Relaxed surfaces of NiPtSi2 (P21/m)

Miller indices refer to the conventional cell with roughly a = 5.3 Å, b = 3.5 Å, c = 5.9 Å, beta = 90.5°. A slab's termination, or an adsorbate's site, needn't be the most stable one. Unless it was free, the lattice is the bulk crystal's, which may come from another functional.

A (011) slab (6 Ni, 6 Pt and 12 Si atoms), relaxed in r2SCAN:
24
Lattice="5.298 0 0 -0.0327 6.8183 0 0 0 22.2051" pbc="T T F"
Si 0.83 0.723 7.213
Si 1.595 4.144 7.286
Pt 2.623 2.138 8.074
Ni 5.264 5.512 8.136
Pt 2.569 6.131 8.204
Ni 0.033 2.761 8.347
Si 4.406 0.723 9.02
Si 3.661 4.134 9.012
Si 0.877 5.952 10.135
Si 1.523 2.528 10.152
Ni 5.251 3.954 10.947
Pt 2.65 0.564 10.997
Pt 2.615 4.469 11.208
Ni 0.014 1.08 11.258
Si 3.743 2.505 12.053
Si 4.356 5.899 12.07
Si 1.604 0.899 13.193
Si 0.86 4.311 13.185
Ni 5.232 2.273 13.858
Pt 2.664 5.72 14.001
Pt 2.642 2.895 14.131
Ni 5.267 6.339 14.069
Si 3.67 0.89 14.919
Si 4.436 4.311 14.992

A (011) slab with H added as an adsorbate (1 H, 12 Ni, 12 Pt and 24 Si atoms), relaxed in r2SCAN with the first 24 atoms held:
49
Lattice="5.2653 6.8183 0 -5.3307 6.8183 0 0 0 22.2051" pbc="T T F"
Si 1.595 4.144 6.036
Si -4.501 7.541 5.963
Si 0.797 7.541 5.963
Si 1.562 10.962 6.036
Pt -2.708 8.956 6.824
Pt 2.59 8.956 6.824
Ni -0.034 5.512 6.886
Ni -0.067 12.33 6.886
Pt -2.729 6.131 6.954
Pt 2.569 6.131 6.954
Ni 0.033 2.761 7.097
Ni 0.001 9.579 7.097
Si -1.637 4.134 7.762
Si -0.925 7.541 7.77
Si 4.373 7.541 7.77
Si -1.669 10.952 7.762
Si 1.523 2.528 8.902
Si -4.421 5.952 8.885
Si 0.877 5.952 8.885
Si 1.49 9.347 8.902
Ni -0.047 3.954 9.697
Pt -2.68 7.382 9.747
Pt 2.618 7.382 9.747
Ni -0.079 10.772 9.697
Ni 0.014 1.076 9.993
Pt -2.683 4.467 9.956
Pt 2.611 4.467 9.955
Ni -0.022 7.898 9.999
Si -1.541 2.505 10.788
Si -0.942 5.904 10.813
Si 4.355 5.9 10.814
Si -1.59 9.32 10.798
Si 0.85 4.299 11.923
Si -3.76 7.72 11.942
Si 0.808 11.141 11.924
Si 1.574 7.712 11.954
Ni -0.091 2.276 12.649
Ni -0.099 9.089 12.599
Pt -2.639 5.725 12.727
Pt 2.653 5.714 12.728
Ni -0.033 6.333 12.817
Pt 2.597 9.718 12.832
Ni -0.081 13.155 12.825
Pt -2.694 9.706 12.876
Si -1.659 7.705 13.648
Si -0.868 4.287 13.703
Si -0.914 11.153 13.71
Si 3.621 7.694 13.753
H 3.308 7.739 15.208
